Relaxed structures from a DFT study of these cases:
- Pt vacancy in PtAl2 (Fm-3m)
- Al vacancy in PtAl2 (Fm-3m)
- interstitial Al in PtAl2 (Fm-3m)
- interstitial Pt in PtAl2 (Fm-3m)
- Pt on Al's site in PtAl2 (Fm-3m)
- Al on Pt's site in PtAl2 (Fm-3m)

They can include metastable forms and reference structures, such as a clean host or a free molecule. Learned potentials proposed many of the starting structures, and made any amorphous part.

A periodic cell (Al129Pt64), relaxed in r2SCAN:
193
Lattice="0 11.8118 11.8118 11.8118 0 11.8118 11.8118 11.8118 0" pbc="T T T"
Pt 8.859 8.859 0.004
Pt 2.953 2.953 0.087
Al 1.387 1.387 1.387
Al 4.519 4.519 1.387
Al 7.387 7.387 1.482
Al 10.331 10.331 1.482
Pt 2.953 0.087 2.953
Pt 0.087 2.953 2.953
Al 2.953 2.953 2.953
Pt 5.819 2.953 2.953
Pt 2.953 5.819 2.953
Pt 8.853 5.899 2.953
Pt 5.899 8.853 2.953
Pt 11.819 8.864 2.953
Pt 8.864 11.819 2.953
Al 7.378 4.421 4.421
Al 4.421 7.378 4.421
Al 7.387 7.387 4.424
Al 10.336 7.381 4.422
Al 7.381 10.336 4.422
Al 10.331 10.331 4.424
Al 13.297 10.34 4.421
Al 10.34 13.297 4.421
Al 4.519 1.387 4.519
Al 1.387 4.519 4.519
Al 4.519 4.519 4.519
Al 13.199 13.199 4.519
Pt 2.953 2.953 5.819
Pt 8.853 2.953 5.899
Pt 5.942 5.942 5.942
Pt 2.953 8.853 5.899
Pt 8.859 8.859 5.902
Pt 14.765 8.864 5.899
Pt 11.776 11.776 5.942
Pt 8.864 14.765 5.899
Al 7.387 1.482 7.387
Al 4.421 4.421 7.378
Al 7.387 4.424 7.387
Al 10.336 4.422 7.381
Al 1.482 7.387 7.387
Al 4.424 7.387 7.387
Al 7.403 7.403 7.403
Al 10.339 7.379 7.379
Al 13.296 7.381 7.381
Al 4.422 10.336 7.381
Al 7.379 10.339 7.379
Al 10.315 10.315 7.403
Al 13.294 10.331 7.387
Al 16.236 10.331 7.387
Al 7.381 13.296 7.381
Al 10.331 13.294 7.387
Al 13.297 13.297 7.378
Al 16.233 13.297 7.378
Al 10.331 16.236 7.387
Al 13.297 16.233 7.378
Pt 8.859 0.004 8.859
Pt 5.899 2.953 8.853
Pt 11.819 2.953 8.864
Pt 2.953 5.899 8.853
Pt 8.859 5.902 8.859
Pt 14.765 5.899 8.864
Pt 0.004 8.859 8.859
Pt 5.902 8.859 8.859
Pt 11.816 8.859 8.859
Pt 17.713 8.859 8.859
Pt 2.953 11.819 8.864
Pt 8.859 11.816 8.859
Pt 14.765 11.819 8.853
Pt 5.899 14.765 8.864
Pt 11.819 14.765 8.853
Pt 8.859 17.713 8.859
Al 10.331 1.482 10.331
Al 7.381 4.422 10.336
Al 10.331 4.424 10.331
Al 13.297 4.421 10.34
Al 4.422 7.381 10.336
Al 7.379 7.379 10.339
Al 10.315 7.403 10.315
Al 13.294 7.387 10.331
Al 16.236 7.387 10.331
Al 1.482 10.331 10.331
Al 4.424 10.331 10.331
Al 7.403 10.315 10.315
Al 10.339 10.339 10.339
Al 13.296 10.336 10.336
Al 16.234 10.336 10.336
Al 19.19 10.339 10.339
Al 4.421 13.297 10.34
Al 7.387 13.294 10.331
Al 10.336 13.296 10.336
Al 13.289 13.289 10.334
Al 16.241 13.289 10.334
Al 19.193 13.296 10.336
Al 7.387 16.236 10.331
Al 10.336 16.234 10.336
Al 13.289 16.241 10.334
Al 16.241 16.241 10.334
Al 10.339 19.19 10.339
Al 13.296 19.193 10.336
Pt 8.864 2.953 11.819
Pt 11.776 5.942 11.776
Pt 2.953 8.864 11.819
Pt 8.859 8.859 11.816
Pt 14.765 8.853 11.819
Pt 5.942 11.776 11.776
Pt 11.813 11.813 11.813
Pt 17.716 11.813 11.813
Pt 8.853 14.765 11.819
Pt 14.765 14.765 11.811
Pt 11.813 17.716 11.813
Pt 17.716 17.716 11.813
Al 13.199 4.519 13.199
Al 4.519 13.199 13.199
Al 10.34 4.421 13.297
Al 7.381 7.381 13.296
Al 10.331 7.387 13.294
Al 13.297 7.378 13.297
Al 16.233 7.378 13.297
Al 4.421 10.34 13.297
Al 7.387 10.331 13.294
Al 10.336 10.336 13.296
Al 13.289 10.334 13.289
Al 16.241 10.334 13.289
Al 19.193 10.336 13.296
Al 7.378 13.297 13.297
Al 10.334 13.289 13.289
Al 13.29 13.29 13.29
Al 16.239 13.29 13.29
Al 19.196 13.289 13.289
Al 22.152 13.297 13.297
Al 7.378 16.233 13.297
Al 10.334 16.241 13.289
Al 13.29 16.239 13.29
Al 16.239 16.239 13.29
Al 19.196 16.241 13.289
Al 10.336 19.193 13.296
Al 13.289 19.196 13.289
Al 16.241 19.196 13.289
Al 13.297 22.152 13.297
Pt 8.864 5.899 14.765
Pt 5.899 8.864 14.765
Pt 11.819 8.853 14.765
Pt 8.853 11.819 14.765
Pt 14.765 11.811 14.765
Pt 11.811 14.765 14.765
Pt 17.719 14.765 14.765
Pt 14.765 17.719 14.765
Al 10.331 7.387 16.236
Al 13.297 7.378 16.233
Al 7.387 10.331 16.236
Al 10.336 10.336 16.234
Al 13.289 10.334 16.241
Al 16.241 10.334 16.241
Al 7.378 13.297 16.233
Al 10.334 13.289 16.241
Al 13.29 13.29 16.239
Al 16.239 13.29 16.239
Al 19.196 13.289 16.241
Al 10.334 16.241 16.241
Al 13.29 16.239 16.239
Al 16.239 16.239 16.239
Al 19.196 16.241 16.241
Al 22.152 16.233 16.233
Al 13.289 19.196 16.241
Al 16.241 19.196 16.241
Al 19.193 19.193 16.234
Al 16.233 22.152 16.233
Pt 8.859 8.859 17.713
Pt 11.813 11.813 17.716
Pt 17.716 11.813 17.716
Pt 14.765 14.765 17.719
Pt 11.813 17.716 17.716
Pt 17.716 17.716 17.716
Pt 23.587 17.754 17.754
Pt 17.754 23.587 17.754
Al 10.339 10.339 19.19
Al 13.296 10.336 19.193
Al 10.336 13.296 19.193
Al 13.289 13.289 19.196
Al 16.241 13.289 19.196
Al 13.289 16.241 19.196
Al 16.241 16.241 19.196
Al 19.193 16.234 19.193
Al 16.234 19.193 19.193
Al 19.19 19.19 19.19
Al 22.127 19.214 19.214
Al 19.214 22.127 19.214
Al 19.214 19.214 22.127
Al 22.127 22.127 22.127
Al 13.297 13.297 22.152
Al 16.233 16.233 22.152
Pt 17.754 17.754 23.587
Pt 23.587 23.587 23.587

A periodic cell (Al128Pt65), relaxed in r2SCAN:
193
Lattice="0 11.8118 11.8118 11.8118 0 11.8118 11.8118 11.8118 0" pbc="T T T"
Pt 2.953 2.953 0.028
Pt 8.859 8.859 0
Al 1.418 1.418 1.418
Al 4.488 4.488 1.418
Al 7.387 7.387 1.48
Al 10.33 10.33 1.48
Pt 2.953 0.028 2.953
Pt 0.028 2.953 2.953
Pt 2.953 2.953 2.953
Pt 5.877 2.953 2.953
Pt 2.953 5.877 2.953
Al 7.385 4.423 4.423
Al 4.423 7.385 4.423
Al 7.387 7.387 4.425
Al 10.335 7.382 4.427
Al 7.382 10.335 4.427
Al 10.33 10.33 4.425
Al 13.294 10.333 4.423
Al 10.333 13.294 4.423
Al 4.488 1.418 4.488
Al 1.418 4.488 4.488
Al 4.488 4.488 4.488
Al 13.23 13.23 4.488
Pt 2.953 2.953 5.877
Pt 5.925 5.925 5.925
Pt 11.812 5.905 5.905
Pt 8.859 8.859 5.906
Pt 5.905 11.812 5.905
Pt 11.793 11.793 5.925
Al 7.387 1.48 7.387
Al 4.423 4.423 7.385
Al 7.387 4.425 7.387
Al 10.335 4.427 7.382
Al 1.48 7.387 7.387
Al 4.425 7.387 7.387
Al 7.392 7.392 7.392
Al 10.337 7.381 7.381
Al 13.29 7.382 7.382
Al 4.427 10.335 7.382
Al 7.381 10.337 7.381
Al 10.326 10.326 7.392
Al 13.292 10.33 7.387
Al 16.237 10.33 7.387
Al 7.382 13.29 7.382
Al 10.33 13.292 7.387
Al 13.294 13.294 7.385
Al 16.235 13.294 7.385
Al 10.33 16.237 7.387
Al 13.294 16.235 7.385
Pt 8.859 0 8.859
Pt 8.859 5.906 8.859
Pt 0 8.859 8.859
Pt 5.906 8.859 8.859
Pt 11.812 8.859 8.859
Pt 17.717 8.859 8.859
Pt 8.859 11.812 8.859
Pt 14.765 11.816 8.858
Pt 11.816 14.765 8.858
Pt 17.714 14.765 8.858
Pt 8.859 17.717 8.859
Pt 14.765 17.714 8.858
Al 10.33 1.48 10.33
Al 7.382 4.427 10.335
Al 10.33 4.425 10.33
Al 13.294 4.423 10.333
Al 4.427 7.382 10.335
Al 7.381 7.381 10.337
Al 10.326 7.392 10.326
Al 13.292 7.387 10.33
Al 16.237 7.387 10.33
Al 1.48 10.33 10.33
Al 4.425 10.33 10.33
Al 7.392 10.326 10.326
Al 10.337 10.337 10.337
Al 13.29 10.335 10.335
Al 16.239 10.335 10.335
Al 19.192 10.337 10.337
Al 4.423 13.294 10.333
Al 7.387 13.292 10.33
Al 10.335 13.29 10.335
Al 13.289 13.289 10.334
Al 16.24 13.289 10.334
Al 19.194 13.29 10.335
Al 7.387 16.237 10.33
Al 10.335 16.239 10.335
Al 13.289 16.24 10.334
Al 16.24 16.24 10.334
Al 10.337 19.192 10.337
Al 13.29 19.194 10.335
Pt 5.905 5.905 11.812
Pt 11.793 5.925 11.793
Pt 8.859 8.859 11.812
Pt 14.765 8.858 11.816
Pt 5.925 11.793 11.793
Pt 11.812 11.812 11.812
Pt 17.717 11.812 11.812
Pt 8.858 14.765 11.816
Pt 14.765 14.765 11.816
Pt 20.671 14.765 11.816
Pt 11.812 17.717 11.812
Pt 14.765 20.671 11.816
Al 13.23 4.488 13.23
Al 4.488 13.23 13.23
Al 10.333 4.423 13.294
Al 7.382 7.382 13.29
Al 10.33 7.387 13.292
Al 13.294 7.385 13.294
Al 16.235 7.385 13.294
Al 4.423 10.333 13.294
Al 7.387 10.33 13.292
Al 10.335 10.335 13.29
Al 13.289 10.334 13.289
Al 16.24 10.334 13.289
Al 19.194 10.335 13.29
Al 7.385 13.294 13.294
Al 10.334 13.289 13.289
Al 13.288 13.288 13.288
Al 16.242 13.288 13.288
Al 19.196 13.289 13.289
Al 22.145 13.294 13.294
Al 7.385 16.235 13.294
Al 10.334 16.24 13.289
Al 13.288 16.242 13.288
Al 16.242 16.242 13.288
Al 19.196 16.24 13.289
Al 10.335 19.194 13.29
Al 13.289 19.196 13.289
Al 16.24 19.196 13.289
Al 13.294 22.145 13.294
Pt 11.816 8.858 14.765
Pt 17.714 8.858 14.765
Pt 8.858 11.816 14.765
Pt 14.765 11.816 14.765
Pt 20.671 11.816 14.765
Pt 11.816 14.765 14.765
Pt 17.713 14.765 14.765
Pt 8.858 17.714 14.765
Pt 14.765 17.713 14.765
Pt 20.671 17.714 14.765
Pt 11.816 20.671 14.765
Pt 17.714 20.671 14.765
Al 10.33 7.387 16.237
Al 13.294 7.385 16.235
Al 7.387 10.33 16.237
Al 10.335 10.335 16.239
Al 13.289 10.334 16.24
Al 16.24 10.334 16.24
Al 7.385 13.294 16.235
Al 10.334 13.289 16.24
Al 13.288 13.288 16.242
Al 16.242 13.288 16.242
Al 19.196 13.289 16.24
Al 10.334 16.24 16.24
Al 13.288 16.242 16.242
Al 16.242 16.242 16.242
Al 19.196 16.24 16.24
Al 22.145 16.235 16.235
Al 13.289 19.196 16.24
Al 16.24 19.196 16.24
Al 19.194 19.194 16.239
Al 16.235 22.145 16.235
Pt 8.859 8.859 17.717
Pt 14.765 8.858 17.714
Pt 11.812 11.812 17.717
Pt 8.858 14.765 17.714
Pt 14.765 14.765 17.713
Pt 20.671 14.765 17.714
Pt 17.717 17.717 17.717
Pt 23.605 17.736 17.736
Pt 14.765 20.671 17.714
Pt 17.736 23.605 17.736
Al 10.337 10.337 19.192
Al 13.29 10.335 19.194
Al 10.335 13.29 19.194
Al 13.289 13.289 19.196
Al 16.24 13.289 19.196
Al 13.289 16.24 19.196
Al 16.24 16.24 19.196
Al 19.194 16.239 19.194
Al 16.239 19.194 19.194
Al 19.192 19.192 19.192
Al 22.138 19.204 19.204
Al 19.204 22.138 19.204
Pt 14.765 11.816 20.671
Pt 11.816 14.765 20.671
Pt 17.714 14.765 20.671
Pt 14.765 17.714 20.671
Al 13.294 13.294 22.145
Al 16.235 16.235 22.145
Al 19.204 19.204 22.138
Al 22.138 22.138 22.138
Pt 17.736 17.736 23.605
Pt 23.605 23.605 23.605

A periodic cell (Al127Pt64), relaxed in r2SCAN:
191
Lattice="0 11.8118 11.8118 11.8118 0 11.8118 11.8118 11.8118 0" pbc="T T T"
Pt -0.002 -0.002 -0.002
Pt 2.955 2.955 -0.002
Pt 5.892 5.892 0.004
Pt 8.873 8.873 0.004
Al 4.421 4.421 1.495
Al 7.382 7.382 1.468
Al 10.344 10.344 1.495
Pt 2.955 -0.002 2.955
Pt -0.002 2.955 2.955
Pt 8.858 5.906 2.95
Pt 5.906 8.858 2.95
Al 4.421 1.495 4.421
Al 1.495 4.421 4.421
Al 4.432 4.432 4.432
Al 7.384 4.43 4.43
Al 4.43 7.384 4.43
Al 7.382 7.382 4.43
Al 10.335 7.381 4.43
Al 7.381 10.335 4.43
Al 10.333 10.333 4.432
Al 13.27 10.344 4.421
Al 10.344 13.27 4.421
Al 13.288 13.288 4.409
Pt 5.892 0.004 5.892
Pt 8.858 2.95 5.906
Pt 0.004 5.892 5.892
Pt 5.905 5.905 5.905
Pt 11.815 5.906 5.906
Pt 2.95 8.858 5.906
Pt 8.859 8.859 5.905
Pt 14.761 8.873 5.892
Pt 5.906 11.815 5.906
Pt 11.812 11.812 5.909
Pt 8.873 14.761 5.892
Pt 14.764 14.764 5.909
Al 7.382 1.468 7.382
Al 4.43 4.43 7.384
Al 7.382 4.43 7.382
Al 10.335 4.43 7.381
Al 1.468 7.382 7.382
Al 4.43 7.382 7.382
Al 7.382 7.382 7.382
Al 10.335 7.382 7.382
Al 13.296 7.382 7.382
Al 4.43 10.335 7.381
Al 7.382 10.335 7.382
Al 10.335 10.335 7.384
Al 13.29 10.337 7.384
Al 16.243 10.334 7.38
Al 7.382 13.296 7.382
Al 10.337 13.29 7.384
Al 13.288 13.288 7.385
Al 16.239 13.287 7.384
Al 10.334 16.243 7.38
Al 13.287 16.239 7.384
Pt 8.873 0.004 8.873
Pt 5.906 2.95 8.858
Pt 2.95 5.906 8.858
Pt 8.859 5.905 8.859
Pt 14.761 5.892 8.873
Pt 0.004 8.873 8.873
Pt 5.905 8.859 8.859
Pt 11.815 8.858 8.858
Pt 8.858 11.815 8.858
Pt 14.767 11.81 8.86
Pt 5.892 14.761 8.873
Pt 11.81 14.767 8.86
Al 10.344 1.495 10.344
Al 7.381 4.43 10.335
Al 10.333 4.432 10.333
Al 13.27 4.421 10.344
Al 4.43 7.381 10.335
Al 7.382 7.382 10.335
Al 10.335 7.384 10.335
Al 13.29 7.384 10.337
Al 16.243 7.38 10.334
Al 1.495 10.344 10.344
Al 4.432 10.333 10.333
Al 7.384 10.335 10.335
Al 10.336 10.336 10.336
Al 13.288 10.336 10.336
Al 16.244 10.332 10.332
Al 19.197 10.334 10.334
Al 4.421 13.27 10.344
Al 7.384 13.29 10.337
Al 10.336 13.288 10.336
Al 13.288 13.288 10.333
Al 16.241 13.288 10.336
Al 19.193 13.287 10.337
Al 7.38 16.243 10.334
Al 10.332 16.244 10.332
Al 13.288 16.241 10.336
Al 16.241 16.241 10.336
Al 10.334 19.197 10.334
Al 13.287 19.193 10.337
Pt 5.906 5.906 11.815
Pt 11.812 5.909 11.812
Pt 8.858 8.858 11.815
Pt 14.767 8.86 11.81
Pt 5.909 11.812 11.812
Pt 11.812 11.812 11.812
Pt 17.716 11.81 11.81
Pt 8.86 14.767 11.81
Pt 14.764 14.764 11.812
Pt 20.668 14.764 11.812
Pt 11.81 17.716 11.81
Pt 14.764 20.668 11.812
Al 10.344 4.421 13.27
Al 13.288 4.409 13.288
Al 7.382 7.382 13.296
Al 10.337 7.384 13.29
Al 13.288 7.385 13.288
Al 16.239 7.384 13.287
Al 4.421 10.344 13.27
Al 7.384 10.337 13.29
Al 10.336 10.336 13.288
Al 13.288 10.333 13.288
Al 16.241 10.336 13.288
Al 19.193 10.337 13.287
Al 4.409 13.288 13.288
Al 7.385 13.288 13.288
Al 10.333 13.288 13.288
Al 13.288 13.288 13.288
Al 16.244 13.288 13.288
Al 19.191 13.288 13.288
Al 22.167 13.288 13.288
Al 7.384 16.239 13.287
Al 10.336 16.241 13.288
Al 13.288 16.244 13.288
Al 16.241 16.241 13.288
Al 19.193 16.239 13.29
Al 10.337 19.193 13.287
Al 13.288 19.191 13.288
Al 16.239 19.193 13.29
Al 13.288 22.167 13.288
Pt 8.873 5.892 14.761
Pt 14.764 5.909 14.764
Pt 5.892 8.873 14.761
Pt 11.81 8.86 14.767
Pt 8.86 11.81 14.767
Pt 14.764 11.812 14.764
Pt 20.668 11.812 14.764
Pt 5.909 14.764 14.764
Pt 11.812 14.764 14.764
Pt 17.716 14.767 14.767
Pt 14.767 17.716 14.767
Pt 11.812 20.668 14.764
Al 10.334 7.38 16.243
Al 13.287 7.384 16.239
Al 7.38 10.334 16.243
Al 10.332 10.332 16.244
Al 13.288 10.336 16.241
Al 16.241 10.336 16.241
Al 7.384 13.287 16.239
Al 10.336 13.288 16.241
Al 13.288 13.288 16.244
Al 16.241 13.288 16.241
Al 19.193 13.29 16.239
Al 10.336 16.241 16.241
Al 13.288 16.241 16.241
Al 16.244 16.244 16.244
Al 19.197 16.243 16.243
Al 22.17 16.218 16.218
Al 13.29 19.193 16.239
Al 16.243 19.197 16.243
Al 19.194 19.194 16.232
Al 16.218 22.17 16.218
Pt 11.81 11.81 17.716
Pt 14.767 14.767 17.716
Pt 17.72 17.72 17.72
Pt 20.669 20.669 17.72
Al 10.334 10.334 19.197
Al 13.287 10.337 19.193
Al 10.337 13.287 19.193
Al 13.288 13.288 19.191
Al 16.239 13.29 19.193
Al 13.29 16.239 19.193
Al 16.243 16.243 19.197
Al 19.194 16.232 19.194
Al 16.232 19.194 19.194
Al 19.194 19.194 19.194
Al 22.156 19.194 19.194
Al 19.194 22.156 19.194
Pt 14.764 11.812 20.668
Pt 11.812 14.764 20.668
Pt 20.669 17.72 20.669
Pt 17.72 20.669 20.669
Al 13.288 13.288 22.167
Al 16.218 16.218 22.17
Al 19.194 19.194 22.156
Al 22.17 22.17 22.17

A periodic cell (Al128Pt63), relaxed in r2SCAN:
191
Lattice="0 11.8118 11.8118 11.8118 0 11.8118 11.8118 11.8118 0" pbc="T T T"
Pt 2.924 2.924 0
Pt 5.906 5.906 0
Pt 8.888 8.888 0
Al 1.475 1.475 1.475
Al 4.42 4.42 1.463
Al 7.392 7.392 1.463
Al 10.337 10.337 1.475
Pt 2.924 0 2.924
Pt 0 2.924 2.924
Pt 11.812 8.888 2.924
Pt 8.888 11.812 2.924
Pt 5.904 2.952 2.952
Pt 2.952 5.904 2.952
Pt 8.86 5.908 2.952
Pt 5.908 8.86 2.952
Al 4.42 1.463 4.42
Al 1.463 4.42 4.42
Al 4.427 4.427 4.427
Al 7.381 4.431 4.431
Al 4.431 7.381 4.431
Al 7.385 7.385 4.427
Al 10.349 7.392 4.42
Al 7.392 10.349 4.42
Al 10.336 10.336 4.435
Al 13.287 10.336 4.435
Al 10.336 13.287 4.435
Al 13.287 13.287 4.435
Pt 5.906 0 5.906
Pt 2.952 2.952 5.904
Pt 8.86 2.952 5.908
Pt 0 5.906 5.906
Pt 5.906 5.906 5.906
Pt 11.812 5.906 5.906
Pt 2.952 8.86 5.908
Pt 8.86 8.86 5.904
Pt 14.763 8.86 5.904
Pt 5.906 11.812 5.906
Pt 11.812 11.812 5.906
Pt 8.86 14.763 5.904
Al 7.392 1.463 7.392
Al 4.431 4.431 7.381
Al 7.385 4.427 7.385
Al 10.349 4.42 7.392
Al 1.463 7.392 7.392
Al 4.427 7.385 7.385
Al 7.381 7.381 7.381
Al 10.335 7.379 7.379
Al 13.289 7.379 7.379
Al 4.42 10.349 7.392
Al 7.379 10.335 7.379
Al 10.335 10.335 7.384
Al 13.288 10.335 7.384
Al 16.244 10.335 7.379
Al 7.379 13.289 7.379
Al 10.335 13.288 7.384
Al 13.288 13.288 7.384
Al 16.244 13.289 7.379
Al 10.335 16.244 7.379
Al 13.289 16.244 7.379
Pt 8.888 0 8.888
Pt 11.812 2.924 8.888
Pt 5.908 2.952 8.86
Pt 2.952 5.908 8.86
Pt 8.86 5.904 8.86
Pt 14.763 5.904 8.86
Pt 0 8.888 8.888
Pt 5.904 8.86 8.86
Pt 11.812 8.859 8.859
Pt 17.72 8.86 8.86
Pt 2.924 11.812 8.888
Pt 8.859 11.812 8.859
Pt 14.765 11.812 8.859
Pt 5.904 14.763 8.86
Pt 11.812 14.765 8.859
Pt 8.86 17.72 8.86
Al 10.337 1.475 10.337
Al 7.392 4.42 10.349
Al 10.336 4.435 10.336
Al 13.287 4.435 10.336
Al 4.42 7.392 10.349
Al 7.379 7.379 10.335
Al 10.335 7.384 10.335
Al 13.288 7.384 10.335
Al 16.244 7.379 10.335
Al 1.475 10.337 10.337
Al 4.435 10.336 10.336
Al 7.384 10.335 10.335
Al 10.336 10.336 10.336
Al 13.288 10.336 10.336
Al 16.24 10.335 10.335
Al 19.188 10.336 10.336
Al 4.435 13.287 10.336
Al 7.384 13.288 10.335
Al 10.336 13.288 10.336
Al 13.288 13.288 10.336
Al 16.24 13.288 10.335
Al 19.188 13.287 10.336
Al 7.379 16.244 10.335
Al 10.335 16.24 10.335
Al 13.288 16.24 10.335
Al 16.244 16.244 10.335
Al 10.336 19.188 10.336
Al 13.287 19.188 10.336
Pt 8.888 2.924 11.812
Pt 5.906 5.906 11.812
Pt 11.812 5.906 11.812
Pt 2.924 8.888 11.812
Pt 8.859 8.859 11.812
Pt 14.765 8.859 11.812
Pt 5.906 11.812 11.812
Pt 11.812 11.812 11.812
Pt 17.718 11.812 11.812
Pt 8.859 14.765 11.812
Pt 14.765 14.765 11.812
Pt 11.812 17.718 11.812
Al 10.336 4.435 13.287
Al 13.287 4.435 13.287
Al 7.379 7.379 13.289
Al 10.335 7.384 13.288
Al 13.288 7.384 13.288
Al 16.244 7.379 13.289
Al 4.435 10.336 13.287
Al 7.384 10.335 13.288
Al 10.336 10.336 13.288
Al 13.288 10.336 13.288
Al 16.24 10.335 13.288
Al 19.188 10.336 13.287
Al 4.435 13.287 13.287
Al 7.384 13.288 13.288
Al 10.336 13.288 13.288
Al 13.288 13.288 13.288
Al 16.24 13.288 13.288
Al 19.188 13.287 13.287
Al 22.149 13.286 13.286
Al 7.379 16.244 13.289
Al 10.335 16.24 13.288
Al 13.288 16.24 13.288
Al 16.244 16.244 13.289
Al 19.204 16.231 13.275
Al 10.336 19.188 13.287
Al 13.287 19.188 13.287
Al 16.231 19.204 13.275
Al 13.286 22.149 13.286
Pt 8.86 5.904 14.763
Pt 5.904 8.86 14.763
Pt 11.812 8.859 14.765
Pt 8.859 11.812 14.765
Pt 14.765 11.812 14.765
Pt 11.812 14.765 14.765
Pt 17.72 14.763 14.763
Pt 14.763 17.72 14.763
Al 10.335 7.379 16.244
Al 13.289 7.379 16.244
Al 7.379 10.335 16.244
Al 10.335 10.335 16.24
Al 13.288 10.335 16.24
Al 16.244 10.335 16.244
Al 7.379 13.289 16.244
Al 10.335 13.288 16.24
Al 13.288 13.288 16.24
Al 16.244 13.289 16.244
Al 19.204 13.275 16.231
Al 10.335 16.244 16.244
Al 13.289 16.244 16.244
Al 16.242 16.242 16.242
Al 19.197 16.238 16.238
Al 22.16 16.231 16.231
Al 13.275 19.204 16.231
Al 16.238 19.197 16.238
Al 19.193 19.193 16.242
Al 16.231 22.16 16.231
Pt 8.86 8.86 17.72
Pt 11.812 11.812 17.718
Pt 14.763 14.763 17.72
Pt 17.718 17.718 17.718
Al 10.336 10.336 19.188
Al 13.287 10.336 19.188
Al 10.336 13.287 19.188
Al 13.287 13.287 19.188
Al 16.231 13.275 19.204
Al 13.275 16.231 19.204
Al 16.238 16.238 19.197
Al 19.193 16.242 19.193
Al 16.242 19.193 19.193
Al 19.197 19.197 19.197
Al 22.16 19.204 19.204
Al 19.204 22.16 19.204
Al 13.286 13.286 22.149
Al 22.149 22.149 22.149
Al 16.231 16.231 22.16
Al 19.204 19.204 22.16
